Relaxed structures: I4/mcm SrS2(001) on Fm-3m PbSe(100)

1 cell of SrS2(001) on 2 of PbSe(100), with [100] along [001]; the film is strained by +0.7% and +0.7% in the plane and −0.3% along its normal. The learned potential PET-MAD placed the film on the substrate, for up to three pairs of terminations. DFT then relaxed up to 6 Å on each side of the interface, with the rest of the substrate held and the rest of the film rigid, and the same atoms of each slab alone.

The interface (16 Pb, 20 S, 16 Se and 10 Sr atoms), relaxed in r2SCAN+rVV10:
62
Lattice="4.3452 4.3452 0 -4.3452 4.3452 0 0 0 56" pbc="T T F"
Pb 2.168 2.171 6.879
Se -0.003 4.338 6.858
Pb 2.168 6.516 6.879
Se -0.002 8.683 6.858
Se 2.168 2.169 9.763
Pb -0.003 4.345 9.756
Pb 4.342 4.345 9.756
Se 2.168 6.514 9.763
Se 0 0 12.965
Pb -2.173 2.173 12.965
Pb 2.173 2.173 12.965
Se 0 4.345 12.965
Pb 0 0 16.038
Se -2.173 2.173 16.038
Se 2.173 2.173 16.038
Pb 0 4.345 16.038
Se 0 0 19.11
Pb -2.173 2.173 19.11
Pb 2.173 2.173 19.11
Se 0 4.345 19.11
Pb 0 0 22.183
Se -2.173 2.173 22.183
Se 2.173 2.173 22.183
Pb 0 4.345 22.183
Pb -2.137 2.167 25.078
Se -0.026 4.36 25.144
Se -0.005 0.029 25.256
Pb 2.155 2.227 25.372
Pb -3.989 4.237 28.232
Se 2.131 2.162 28.361
Pb 0.017 4.398 28.636
Se 2.651 6.03 29.057
S -0.672 0.739 30.868
S -0.358 4.71 31.173
Sr 1.65 2.56 32.094
Sr 1.662 6.81 32.287
S -3.886 4.677 34.077
S 2.688 4.653 34.189
S -0.588 3.616 34.328
S -0.6 5.732 34.315
Sr 1.575 2.493 36.098
Sr 1.576 6.837 36.119
S -0.573 1.372 38.013
S 0.456 4.642 38.011
S -1.651 4.69 38.011
S -0.619 7.955 38.009
Sr 1.576 2.492 39.924
Sr 1.575 6.838 39.903
S -0.619 3.61 41.814
S -3.889 4.642 41.816
S 2.694 4.69 41.816
S -0.573 5.717 41.819
Sr 1.575 2.493 43.708
Sr 1.576 6.837 43.729
S -1.653 4.673 45.581
S 0.456 4.659 45.58
S -0.589 1.375 45.688
S -0.604 7.956 45.684
Sr 1.575 2.493 47.534
Sr 1.574 6.837 47.522
S -0.603 3.626 49.134
S -0.593 5.716 49.134

The strained slab of I4/mcm SrS2(001) alone (20 S and 10 Sr atoms), relaxed in r2SCAN+rVV10:
30
Lattice="4.3452 4.3452 0 -4.3452 4.3452 0 0 0 32" pbc="T T F"
S -1.644 4.684 6.792
S 0.466 4.661 6.786
Sr 1.58 2.5 8.392
Sr 1.58 6.844 8.373
S -3.879 4.662 10.231
S 2.695 4.68 10.232
S -0.602 3.614 10.349
S -0.582 5.728 10.349
Sr 1.58 2.497 12.183
Sr 1.582 6.841 12.204
S -0.567 1.376 14.099
S 0.462 4.646 14.096
S -1.645 4.694 14.097
S -0.614 7.959 14.095
Sr 1.582 2.496 16.009
Sr 1.58 6.842 15.988
S -0.614 3.613 17.9
S -3.884 4.646 17.901
S 2.7 4.694 17.902
S -0.567 5.721 17.904
Sr 1.58 2.497 19.793
Sr 1.582 6.841 19.814
S -1.648 4.677 21.666
S 0.462 4.663 21.666
S -0.583 1.379 21.773
S -0.598 7.96 21.769
Sr 1.58 2.497 23.62
Sr 1.58 6.84 23.608
S -0.597 3.63 25.22
S -0.587 5.72 25.22
